Relaxed structures from a DFT study of these cases:
- MoO2Cl2 adsorbed on a full inhibitor layer of pinacolborane (bound by HBpin + H* → BC6H12O2* + H2; 2.8 per nm²) on amorphous SiO2 with 4.1 OH per nm²
- the reaction O-[C6H12BO2]* + MoO2Cl2 → O-MoOCl2(O[C6H12BO2])* at a full inhibitor layer of pinacolborane (bound by HBpin + H* → BC6H12O2* + H2; 2.8 per nm²) on amorphous SiO2 with 4.1 OH per nm²
- the reaction O-H* + MoO2Cl2 → O-MoO2Cl* + HCl at a full inhibitor layer of pinacolborane (bound by HBpin + H* → BC6H12O2* + H2; 2.8 per nm²) on amorphous SiO2 with 4.1 OH per nm²
- MoO2Cl2 adsorbed on a full inhibitor layer of pinacolborane (bound by HBpin + H* → BC6H12O2* + H2; 2.8 per nm²), less one molecule per cell, on amorphous SiO2 with 4.1 OH per nm²
- the reaction O-H* + MoO2Cl2 → O-MoO2Cl* + HCl at a full inhibitor layer of pinacolborane (bound by HBpin + H* → BC6H12O2* + H2; 2.8 per nm²), less one molecule per cell, on amorphous SiO2 with 4.1 OH per nm²
- the reaction O-[C6H12BO2]* + MoO2Cl2 → O-MoOCl2(O[C6H12BO2])* at a full inhibitor layer of pinacolborane (bound by HBpin + H* → BC6H12O2* + H2; 2.8 per nm²), less one molecule per cell, on amorphous SiO2 with 4.1 OH per nm²

They can include metastable forms and reference structures, such as a clean host or a free molecule. Learned potentials proposed many of the starting structures, and made any amorphous part.

A slab (B3C18Cl2H45MoO68Si29), relaxed in r2SCAN+rVV10 with the first 34 atoms held:
166
Lattice="12.0481 0 0 -0.1842 12.0409 0 0 0 27.5" pbc="T T F"
H 6.495 8.504 6
H 1.397 2.37 6.221
H 5.891 4.253 6.189
H 11.44 11.547 6.235
O 0.269 11.591 6.618
O 0.771 2.226 6.933
O 8.161 3.645 7.092
H 10.633 4.226 7.212
Si 6.606 3.958 7.436
Si 6.571 8.685 7.449
Si 0.771 0.764 7.654
O 7.192 10.182 7.743
H 2.94 4.14 7.884
Si 9.444 3.98 8.027
O 5.941 2.668 8.148
O 7.549 7.546 8.092
O 5.076 8.57 8.086
O 2.237 0.405 8.21
O 6.488 5.182 8.481
O 9.145 0.083 8.704
O 11.695 0.874 8.784
O 9.067 5.368 8.81
O 3.884 10.753 8.875
O 9.703 2.679 8.951
Si 7.654 6.183 8.968
Si 7.948 10.878 9
Si 3.326 0.06 9.347
Si 10.2 1.178 9.301
Si 4.285 9.267 9.312
O 8.806 9.659 9.647
O 2.968 8.441 9.835
O 6.863 11.426 10.101
O 5.329 9.28 10.562
O 2.308 11.819 10.685
Si 3.001 4.295 9.324
O 3.008 5.89 9.464
O 4.471 1.162 9.662
Si 5.352 2.52 9.656
O 4.363 3.741 9.99
O 1.778 3.576 10.113
O 7.325 6.449 10.528
Si 2.847 7.022 10.575
O 6.537 2.652 10.761
O 10.34 1.103 10.905
Si 9.191 9.495 11.222
O 1.403 6.785 11.28
O 10.669 10.039 11.512
Si 1.294 3.316 11.639
O 11.724 3.286 11.561
O 4.132 7.033 11.582
O 9.014 7.98 11.738
Si 7.095 11.5 11.712
O 9.035 3.186 11.775
Si 10.446 2.368 11.927
Si 4.981 8.394 11.918
Si 7.587 2.469 11.975
Si 7.686 7.079 11.966
Si 2.008 0.291 12.133
O 7.914 0.892 12.054
O 8.168 10.377 12.096
O 1.953 1.926 12.2
O 0.339 11.793 12.386
O 6.414 7.942 12.525
O 1.744 4.574 12.586
O 5.851 11.317 12.733
Si 1.226 6.115 12.758
Si 11.396 10.614 12.835
O 4.006 9.258 12.874
O 8.044 5.947 13.055
O 2.783 11.645 13.248
O 10.729 1.823 13.412
O 7.016 2.86 13.446
O 11.779 6.091 13.409
O 0.163 9.333 13.399
O 1.975 7.246 13.672
Si 3.377 10.299 13.944
O 10.369 11.275 13.914
H 3.527 3.268 14.176
Si 1.159 8.486 14.35
Si 5.929 11.349 14.385
Si 10.221 0.727 14.489
H 4.408 4.774 14.467
Si 8.565 5.77 14.568
O 9.15 4.264 14.697
O 8.669 1.094 14.761
Si 7.301 1.954 14.773
O 6.127 0.848 14.86
H 1.674 2.148 14.922
C 3.997 3.881 14.941
Si 11.353 6.475 14.943
O 2.263 9.544 14.856
O 9.775 6.807 14.957
O 7.194 10.537 14.954
O 4.547 10.734 14.953
H 7.066 9.637 15.3
H 4.823 3.326 15.384
O 1.884 4.969 15.434
H 9.657 4.068 15.495
O 0.182 7.768 15.455
H 3.104 1.395 15.649
O 7.357 6.102 15.592
O 10.998 0.873 15.901
C 2.146 1.87 15.867
C 3.028 4.281 16.031
O 11.618 5.217 15.955
O 7.166 2.84 16.12
B 0.782 4.608 16.152
H 1.495 1.151 16.363
H 3.952 6.166 16.41
H 10.591 1.526 16.49
O 6.941 8.282 16.535
B 7.233 6.939 16.649
C 2.334 3.079 16.766
C 3.685 5.272 16.976
H 8.706 10.136 17.035
O 0.991 3.611 17.058
B 7.84 2.809 17.289
Cl 0.148 10.554 17.327
O 9.218 2.686 17.379
H 4.592 4.854 17.417
H 6.41 10.838 17.449
O 2.552 8.357 17.516
H 9.326 8.604 17.663
H 3.007 5.572 17.779
C 8.606 9.406 17.84
H 4.026 2.388 17.899
O 7.385 6.526 17.945
C 7.179 8.874 17.858
H 5.163 9.666 17.891
C 2.988 2.681 18.071
C 6.183 9.99 18.095
H 10.786 4.541 18.288
H 4.883 7.433 18.326
Mo 1.198 8.866 18.366
H 2.46 1.827 18.499
O 7.217 2.878 18.502
H 11.615 2.309 18.608
H 9.121 5.001 18.692
H 8.267 0.45 18.849
C 9.559 2.879 18.798
H 2.973 3.496 18.792
Cl 11.903 7.114 18.83
C 6.992 7.638 18.801
H 8.854 9.895 18.783
H 10.525 0.935 18.874
C 9.948 4.337 18.953
C 10.723 1.973 19.141
H 6.245 10.328 19.131
C 5.542 7.402 19.194
C 8.208 2.519 19.502
H 5.461 6.414 19.651
H 8.94 7.625 19.748
C 8.052 1.025 19.752
O 1.773 9.457 19.828
H 5.199 8.147 19.912
H 7.022 0.824 20.046
H 10.263 4.551 19.976
C 7.887 7.644 20.023
H 10.931 2.021 20.212
H 8.716 0.684 20.547
H 7.871 4.376 20.541
H 7.674 6.768 20.637
H 7.698 8.532 20.629
C 7.925 3.312 20.76
H 6.97 2.997 21.181
H 8.702 3.143 21.508

A slab (B3C18H45O66Si29), relaxed in r2SCAN+rVV10 with the first 34 atoms held:
161
Lattice="12.0481 0 0 -0.1842 12.0409 0 0 0 30" pbc="T T F"
H 6.495 8.504 6
H 1.397 2.37 6.221
H 5.891 4.253 6.189
H 11.44 11.547 6.236
O 0.269 11.591 6.618
O 0.771 2.226 6.933
O 8.161 3.645 7.092
H 10.633 4.226 7.212
Si 6.606 3.958 7.436
Si 6.571 8.685 7.449
Si 0.771 0.764 7.654
O 7.192 10.182 7.744
H 2.94 4.14 7.884
Si 9.444 3.98 8.027
O 5.941 2.668 8.148
O 7.549 7.546 8.092
O 5.076 8.57 8.086
O 2.237 0.405 8.21
O 6.488 5.182 8.481
O 9.145 0.083 8.704
O 11.695 0.874 8.784
O 9.067 5.368 8.81
O 3.884 10.753 8.875
O 9.703 2.679 8.951
Si 7.654 6.183 8.968
Si 7.948 10.878 9.001
Si 3.326 0.06 9.346
Si 10.2 1.178 9.301
Si 4.285 9.267 9.312
O 8.806 9.659 9.647
O 2.968 8.441 9.835
O 6.863 11.426 10.101
O 5.329 9.28 10.562
O 2.308 11.819 10.685
Si 3.001 4.289 9.324
O 3 5.884 9.469
O 4.471 1.162 9.661
Si 5.354 2.518 9.657
O 4.366 3.741 9.993
O 1.781 3.558 10.105
O 7.317 6.452 10.525
Si 2.843 7.022 10.572
O 6.54 2.646 10.762
O 10.339 1.101 10.906
Si 9.185 9.49 11.224
O 1.397 6.795 11.275
O 10.663 10.031 11.515
Si 1.299 3.309 11.634
O 11.729 3.276 11.566
O 4.128 7.032 11.58
O 9.007 7.974 11.741
Si 7.091 11.499 11.711
O 9.039 3.18 11.779
Si 10.449 2.362 11.933
Si 4.976 8.393 11.917
Si 7.591 2.464 11.976
Si 7.678 7.074 11.964
Si 2 0.288 12.131
O 7.918 0.886 12.058
O 8.155 10.367 12.095
O 1.962 1.924 12.203
O 0.32 11.812 12.363
O 6.407 7.938 12.528
O 1.751 4.578 12.564
Si 1.221 6.113 12.747
O 5.839 11.326 12.724
Si 11.398 10.621 12.826
O 4.004 9.253 12.88
O 8.026 5.932 13.045
O 2.75 11.62 13.255
O 10.729 1.822 13.42
O 7.019 2.856 13.447
O 11.77 6.071 13.389
O 0.199 9.363 13.384
O 1.965 7.242 13.667
O 10.365 11.272 13.906
Si 3.366 10.286 13.953
H 3.527 3.279 14.122
H 4.401 4.791 14.401
Si 1.153 8.484 14.351
Si 5.92 11.357 14.376
Si 10.225 0.72 14.495
Si 8.554 5.75 14.554
O 9.14 4.246 14.689
O 8.674 1.097 14.775
Si 7.307 1.954 14.776
O 6.129 0.851 14.863
H 1.676 2.16 14.894
C 3.997 3.899 14.883
Si 11.342 6.471 14.918
O 9.761 6.788 14.937
O 2.277 9.512 14.886
O 7.188 10.544 14.936
O 4.541 10.74 14.948
H 4.828 3.351 15.327
H 7.069 9.632 15.252
O 1.873 4.969 15.383
O 0.148 7.77 15.42
H 9.675 4.065 15.473
H 3.117 1.413 15.605
O 7.347 6.083 15.584
C 2.159 1.884 15.834
O 11.008 0.845 15.906
O 11.616 5.22 15.94
C 3.03 4.299 15.974
O 7.163 2.843 16.123
B 0.782 4.611 16.121
H 1.517 1.162 16.338
H 3.94 6.197 16.32
H 10.624 1.515 16.489
O 6.944 8.281 16.497
B 7.23 6.937 16.627
C 2.354 3.098 16.726
C 3.683 5.31 16.904
O 1.013 3.625 17.035
H 8.73 10.122 16.962
B 7.855 2.856 17.282
H 4.598 4.907 17.343
O 9.236 2.752 17.363
H 6.466 10.865 17.396
H 9.342 8.594 17.608
H 3.007 5.613 17.708
H 4.067 2.415 17.831
C 7.197 8.889 17.81
C 8.629 9.404 17.777
H 5.195 9.721 17.835
O 7.383 6.542 17.929
C 3.032 2.708 18.022
C 6.22 10.022 18.042
H 10.802 4.64 18.262
H 4.892 7.471 18.289
H 2.512 1.856 18.463
O 7.243 2.949 18.501
H 11.643 2.398 18.575
H 3.029 3.528 18.739
H 9.13 5.078 18.663
H 8.885 9.904 18.713
H 8.304 0.53 18.834
C 9.587 2.962 18.777
C 6.999 7.666 18.768
H 10.56 1.023 18.865
C 9.964 4.425 18.926
C 10.758 2.064 19.119
H 6.288 10.36 19.079
C 5.546 7.444 19.161
C 8.243 2.596 19.493
H 5.457 6.46 19.624
C 8.092 1.1 19.742
H 8.943 7.666 19.723
H 10.275 4.642 19.95
H 5.207 8.197 19.874
H 7.062 0.899 20.037
C 7.889 7.684 19.994
H 10.974 2.125 20.189
H 8.759 0.755 20.533
H 7.915 4.45 20.544
H 7.676 6.812 20.614
H 7.695 8.577 20.591
C 7.967 3.384 20.756
H 7.012 3.068 21.179
H 8.747 3.207 21.499

A slab (B3C18H45O66Si29), relaxed in r2SCAN+rVV10 with the first 34 atoms held:
161
Lattice="12.0481 0 0 -0.1842 12.0409 0 0 0 30" pbc="T T F"
H 6.495 8.504 6
H 1.397 2.37 6.221
H 5.891 4.253 6.189
H 11.44 11.547 6.236
O 0.269 11.591 6.618
O 0.771 2.226 6.933
O 8.161 3.645 7.092
H 10.633 4.226 7.212
Si 6.606 3.958 7.436
Si 6.571 8.685 7.449
Si 0.771 0.764 7.654
O 7.192 10.182 7.744
H 2.94 4.14 7.884
Si 9.444 3.98 8.027
O 5.941 2.668 8.148
O 7.549 7.546 8.092
O 5.076 8.57 8.086
O 2.237 0.405 8.21
O 6.488 5.182 8.481
O 9.145 0.083 8.704
O 11.695 0.874 8.784
O 9.067 5.368 8.81
O 3.884 10.753 8.875
O 9.703 2.679 8.951
Si 7.654 6.183 8.968
Si 7.948 10.878 9.001
Si 3.326 0.06 9.346
Si 10.2 1.178 9.301
Si 4.285 9.267 9.312
O 8.806 9.659 9.647
O 2.968 8.441 9.835
O 6.863 11.426 10.101
O 5.329 9.28 10.562
O 2.308 11.819 10.685
Si 3.008 4.297 9.324
O 3.023 5.893 9.455
O 4.474 1.161 9.661
Si 5.357 2.517 9.662
O 4.369 3.74 9.992
O 1.785 3.592 10.124
O 7.319 6.451 10.524
Si 2.852 7.019 10.569
O 6.535 2.64 10.781
O 10.338 1.104 10.906
Si 9.181 9.483 11.224
O 1.41 6.768 11.268
O 10.659 10.022 11.512
Si 1.298 3.316 11.647
O 11.728 3.28 11.564
O 4.133 7.032 11.579
Si 7.086 11.512 11.701
O 9.037 3.182 11.792
O 8.995 7.976 11.752
Si 10.45 2.365 11.932
Si 4.972 8.396 11.919
Si 7.59 2.464 11.997
Si 7.665 7.068 11.971
Si 2 0.286 12.132
O 7.929 0.885 12.059
O 8.15 10.371 12.109
O 1.959 1.921 12.191
O 0.318 11.808 12.365
O 6.407 7.954 12.522
O 1.739 4.567 12.61
O 5.823 11.346 12.694
Si 1.219 6.113 12.75
Si 11.403 10.61 12.821
O 3.995 9.26 12.87
O 7.993 5.932 13.057
O 2.747 11.619 13.257
O 10.736 1.822 13.418
O 11.762 6.089 13.372
O 0.204 9.357 13.384
O 7.031 2.832 13.478
O 1.967 7.238 13.667
O 10.342 11.257 13.882
Si 3.365 10.284 13.956
H 7.877 10.268 14.204
Si 5.924 11.344 14.345
H 3.71 3.607 14.355
Si 1.157 8.477 14.36
Si 10.247 0.713 14.491
Si 8.506 5.809 14.586
H 1.778 2.348 14.683
O 8.693 1.064 14.776
Si 7.326 1.926 14.807
O 9.062 4.296 14.78
O 7.166 10.432 14.835
O 6.149 0.818 14.885
Si 11.309 6.491 14.897
O 9.739 6.838 14.881
O 2.277 9.512 14.889
O 4.552 10.743 14.936
H 4.489 5.058 15.008
C 4.05 4.093 15.268
H 3.142 1.519 15.448
O 0.141 7.764 15.417
H 9.735 4.184 15.464
C 2.146 1.931 15.622
O 1.841 5.037 15.588
O 7.274 6.201 15.556
H 4.832 3.486 15.727
O 11.06 0.801 15.88
H 1.473 1.13 15.925
O 11.527 5.204 15.889
B 0.675 4.577 16.124
O 7.199 2.779 16.177
C 2.92 4.3 16.251
H 10.71 1.474 16.484
C 2.184 2.993 16.705
B 7.084 6.907 16.701
O 0.801 3.464 16.904
H 3.693 6.131 17.034
O 5.848 7.348 17.084
H 6.738 9.862 17.061
B 7.904 2.735 17.329
H 4.993 9.799 17.28
O 9.272 2.536 17.399
C 3.372 5.164 17.416
O 8.085 7.213 17.59
C 5.949 9.639 17.777
H 3.75 2.162 17.916
H 4.221 4.709 17.93
C 2.69 2.407 18.007
H 2.563 5.316 18.135
H 2.148 1.487 18.229
C 6.023 8.197 18.25
H 10.943 4.322 18.333
H 8.473 9.67 18.457
H 11.67 2.058 18.596
O 7.31 2.862 18.558
H 6.024 10.33 18.619
H 8.212 0.356 18.739
H 9.29 4.837 18.691
C 9.641 2.702 18.812
H 2.561 3.1 18.837
C 7.455 7.785 18.769
H 3.946 8.204 18.756
H 10.533 0.723 18.861
C 10.084 4.145 18.977
C 10.774 1.75 19.136
C 4.89 7.913 19.218
C 8.312 8.941 19.249
C 8.289 2.382 19.524
H 6.87 5.814 19.457
H 4.832 6.858 19.479
H 9.285 8.562 19.567
C 8.046 0.885 19.68
C 7.411 6.689 19.822
H 7.009 0.73 19.98
H 10.379 4.351 20.008
H 8.433 6.389 20.057
H 5.014 8.497 20.133
H 7.844 9.441 20.1
H 10.995 1.783 20.205
H 8.698 0.452 20.439
H 8.113 4.176 20.719
H 6.938 7.036 20.741
C 8.081 3.096 20.841
H 7.109 2.824 21.254
H 8.851 2.8 21.557

A slab (B3C18H45O66Si29), relaxed in r2SCAN+rVV10 with the first 34 atoms held:
161
Lattice="12.0481 0 0 -0.1842 12.0409 0 0 0 30" pbc="T T F"
H 6.495 8.504 6
H 1.397 2.37 6.221
H 5.891 4.253 6.189
H 11.44 11.547 6.235
O 0.269 11.591 6.618
O 0.771 2.226 6.933
O 8.161 3.645 7.092
H 10.633 4.226 7.212
Si 6.606 3.958 7.436
Si 6.571 8.685 7.449
Si 0.771 0.764 7.654
O 7.192 10.182 7.744
H 2.94 4.14 7.884
Si 9.444 3.98 8.027
O 5.941 2.668 8.148
O 7.549 7.546 8.092
O 5.076 8.57 8.086
O 2.237 0.405 8.21
O 6.488 5.182 8.481
O 9.145 0.083 8.704
O 11.695 0.874 8.784
O 9.067 5.368 8.81
O 3.884 10.753 8.875
O 9.703 2.679 8.951
Si 7.654 6.183 8.968
Si 7.948 10.878 9.001
Si 3.326 0.06 9.346
Si 10.2 1.178 9.301
Si 4.285 9.267 9.312
O 8.806 9.659 9.647
O 2.968 8.441 9.835
O 6.863 11.426 10.101
O 5.329 9.28 10.562
O 2.308 11.819 10.685
Si 3.023 4.3 9.322
O 3.059 5.896 9.441
O 4.474 1.159 9.658
Si 5.363 2.511 9.664
O 4.378 3.736 9.995
O 1.796 3.613 10.13
O 7.308 6.453 10.52
Si 2.866 7.015 10.558
O 6.534 2.617 10.789
O 10.344 1.109 10.905
O 1.416 6.751 11.237
Si 9.168 9.475 11.228
O 11.723 3.298 11.535
O 10.637 10.027 11.533
Si 1.292 3.321 11.641
O 4.132 7.035 11.584
Si 7.08 11.511 11.703
O 9.03 3.185 11.777
O 8.989 7.965 11.751
Si 10.448 2.382 11.917
Si 4.972 8.399 11.923
Si 7.595 2.448 12.004
Si 7.655 7.06 11.97
Si 1.987 0.283 12.129
O 7.952 0.872 12.063
O 8.122 10.35 12.11
O 1.941 1.92 12.183
O 0.305 11.808 12.362
O 6.404 7.951 12.524
O 1.722 4.566 12.626
Si 1.208 6.119 12.72
O 5.811 11.372 12.694
Si 11.38 10.624 12.839
O 3.998 9.265 12.875
O 7.969 5.906 13.041
O 11.741 6.111 13.313
O 2.73 11.615 13.258
O 10.747 1.865 13.409
O 0.177 9.368 13.408
O 7.045 2.805 13.487
O 1.947 7.238 13.65
O 10.323 11.288 13.895
Si 3.359 10.285 13.96
H 7.844 10.237 14.161
Si 5.919 11.343 14.347
H 3.739 3.744 14.424
Si 1.142 8.475 14.356
Si 10.293 0.76 14.503
H 2.02 2.295 14.597
Si 8.494 5.766 14.565
O 8.748 1.106 14.829
Si 7.352 1.926 14.838
O 9.077 4.262 14.759
Si 11.293 6.484 14.845
O 9.723 6.812 14.839
O 7.145 10.4 14.806
O 6.191 0.802 14.917
O 2.269 9.502 14.885
O 4.537 10.762 14.94
H 4.472 5.152 15.205
H 9.89 4.223 15.282
C 4.051 4.161 15.38
O 0.127 7.737 15.403
H 3.353 1.556 15.49
C 2.315 1.885 15.562
O 7.28 6.156 15.556
O 1.848 5.077 15.726
O 11.238 0.84 15.807
H 1.692 1.016 15.774
H 4.842 3.539 15.801
O 11.513 5.147 15.779
B 0.653 4.526 16.059
H 11.508 1.699 16.158
O 7.154 2.848 16.152
C 2.896 4.273 16.351
B 7.235 6.978 16.641
H 8.296 9.654 16.627
C 2.153 2.914 16.663
O 0.724 3.309 16.684
O 6.14 7.744 16.929
B 7.812 2.846 17.336
H 3.693 6.017 17.284
H 6.26 10.367 17.348
O 8.277 7.139 17.521
C 3.332 5.035 17.593
H 9.743 9.259 17.568
C 8.678 9.488 17.633
O 8.718 1.877 17.695
H 3.542 2.046 18.05
C 2.482 2.304 18.008
H 10.261 4.195 17.957
H 4.755 9.745 18.028
H 1.906 1.386 18.14
H 4.149 4.521 18.101
C 6.403 8.388 18.206
C 5.835 9.791 18.168
H 8.558 10.415 18.198
O 7.619 3.807 18.294
H 2.507 5.171 18.294
C 7.97 8.322 18.309
H 11.123 2.246 18.729
H 2.253 2.981 18.829
H 9.47 5.517 18.81
C 9.829 4.494 18.913
H 4.641 7.504 19.035
C 8.996 2.075 19.106
H 6.04 10.31 19.107
H 10.571 0.629 19.169
C 8.663 3.595 19.291
H 6.094 6.526 19.272
C 5.705 7.547 19.267
C 10.438 1.693 19.37
H 8.203 0.137 19.542
H 7.006 1.429 19.684
H 10.616 4.459 19.669
C 8.503 8.132 19.715
H 9.592 8.071 19.686
C 8.048 1.163 19.874
H 8.118 7.225 20.177
H 5.824 7.978 20.262
H 8.229 8.985 20.34
H 10.7 1.883 20.413
C 8.112 3.965 20.651
H 7.916 5.037 20.684
H 8.231 1.212 20.948
H 7.182 3.441 20.864
H 8.837 3.73 21.434

A slab (B3C18Cl2H45MoO68Si29), relaxed in r2SCAN+rVV10 with the first 34 atoms held:
166
Lattice="12.0481 0 0 -0.1842 12.0409 0 0 0 27.5" pbc="T T F"
H 6.495 8.504 6
H 1.397 2.37 6.221
H 5.891 4.253 6.189
H 11.44 11.547 6.235
O 0.269 11.591 6.618
O 0.771 2.226 6.933
O 8.161 3.645 7.092
H 10.633 4.226 7.212
Si 6.606 3.958 7.436
Si 6.571 8.685 7.449
Si 0.771 0.764 7.654
O 7.192 10.182 7.743
H 2.94 4.14 7.884
Si 9.444 3.98 8.027
O 5.941 2.668 8.148
O 7.549 7.546 8.092
O 5.076 8.57 8.086
O 2.237 0.405 8.21
O 6.488 5.182 8.481
O 9.145 0.083 8.704
O 11.695 0.874 8.784
O 9.067 5.368 8.81
O 3.884 10.753 8.875
O 9.703 2.679 8.951
Si 7.654 6.183 8.968
Si 7.948 10.878 9
Si 3.326 0.06 9.347
Si 10.2 1.178 9.301
Si 4.285 9.267 9.312
O 8.806 9.659 9.647
O 2.968 8.441 9.835
O 6.863 11.426 10.101
O 5.329 9.28 10.562
O 2.308 11.819 10.685
Si 3.027 4.306 9.318
O 3.062 5.901 9.445
O 4.472 1.158 9.656
Si 5.362 2.508 9.665
O 4.378 3.735 9.996
O 1.788 3.617 10.101
O 7.312 6.451 10.521
Si 2.854 7.017 10.563
O 6.523 2.594 10.804
O 10.338 1.118 10.904
O 1.4 6.754 11.232
Si 9.157 9.476 11.23
O 11.711 3.319 11.5
Si 1.281 3.338 11.612
O 4.121 7.038 11.591
O 10.61 10.062 11.554
O 8.994 7.964 11.75
Si 7.073 11.514 11.707
O 9.009 3.194 11.764
Si 10.436 2.41 11.89
Si 4.973 8.395 11.922
Si 7.589 2.438 12.018
Si 7.664 7.05 11.973
Si 1.98 0.301 12.117
O 7.967 0.862 12.082
O 1.934 1.936 12.147
O 8.093 10.33 12.11
O 0.292 11.842 12.35
O 6.406 7.942 12.523
O 1.714 4.578 12.593
Si 1.194 6.128 12.726
O 5.803 11.391 12.701
Si 11.367 10.669 12.845
O 4.003 9.269 12.877
O 7.993 5.901 13.043
O 2.714 11.623 13.251
O 10.736 1.901 13.381
O 11.742 6.103 13.35
O 0.168 9.422 13.418
O 7.047 2.789 13.502
O 1.935 7.292 13.609
Si 3.367 10.302 13.945
O 10.34 11.352 13.923
H 3.756 3.959 14.11
H 7.727 10.074 14.068
Si 1.12 8.494 14.343
H 1.913 2.535 14.433
Si 5.934 11.352 14.357
Si 10.296 0.83 14.494
Si 8.48 5.781 14.586
O 9.045 4.277 14.786
H 4.38 5.474 14.78
O 7.194 10.442 14.782
O 8.788 1.2 14.94
Si 7.347 1.963 14.89
Si 11.282 6.48 14.885
O 9.714 6.826 14.86
O 2.262 9.526 14.886
O 4.535 10.782 14.933
O 6.229 0.795 14.955
C 4.075 4.455 15.025
H 3.4 1.815 15.072
C 2.38 2.114 15.32
H 4.95 3.944 15.429
O 0.115 7.766 15.395
O 1.812 5.176 15.49
O 7.253 6.209 15.541
H 1.825 1.223 15.617
H 9.462 4.1 15.644
O 11.296 1.049 15.769
O 11.53 5.195 15.867
B 0.699 4.608 16.034
C 2.972 4.505 16.061
O 7.072 2.918 16.154
C 2.377 3.111 16.456
H 1.695 10.425 16.531
B 7.242 7.048 16.619
H 8.722 9.423 16.55
O 0.937 3.436 16.723
O 6.295 8.022 16.772
H 3.617 6.355 16.905
H 6.847 10.609 17.186
C 3.409 5.342 17.254
O 10.029 3.105 17.354
Mo 10.967 1.704 17.505
H 4.114 2.472 17.457
B 6.983 2.845 17.51
O 8.197 7.024 17.603
H 10.024 8.845 17.604
C 9.018 9.268 17.589
Cl 1.199 10.945 17.61
C 3.044 2.52 17.671
H 4.323 4.946 17.699
H 5.216 10.307 17.812
H 2.694 1.507 17.862
H 2.628 5.39 18.017
C 6.28 10.132 17.981
O 9.908 0.552 18.101
C 6.562 8.648 18.061
H 9.044 10.239 18.085
O 7.297 1.739 18.248
O 6.532 3.906 18.251
C 8.073 8.304 18.292
H 2.895 3.125 18.563
H 4.606 8.103 18.729
H 6.562 10.604 18.924
H 5.846 6.903 19.115
C 5.637 7.973 19.062
H 4.825 1.711 19.301
Cl 0.28 1.886 19.332
H 8.971 3.881 19.384
C 6.948 2.024 19.633
C 6.835 3.594 19.644
H 5.735 0.262 19.715
H 8.052 5.341 19.695
C 8.47 8.141 19.743
H 9.515 7.831 19.802
C 5.628 1.325 19.924
C 8.147 4.291 19.966
H 5.734 8.407 20.058
H 4.743 3.79 20.186
H 9.013 1.864 20.293
H 7.86 7.401 20.257
H 8.371 9.095 20.265
H 8.071 0.382 20.422
C 8.031 1.466 20.535
C 5.721 4.134 20.519
H 5.729 5.224 20.495
H 5.343 1.445 20.97
H 8.383 4.215 21.029
H 7.806 1.695 21.579
H 5.868 3.821 21.554
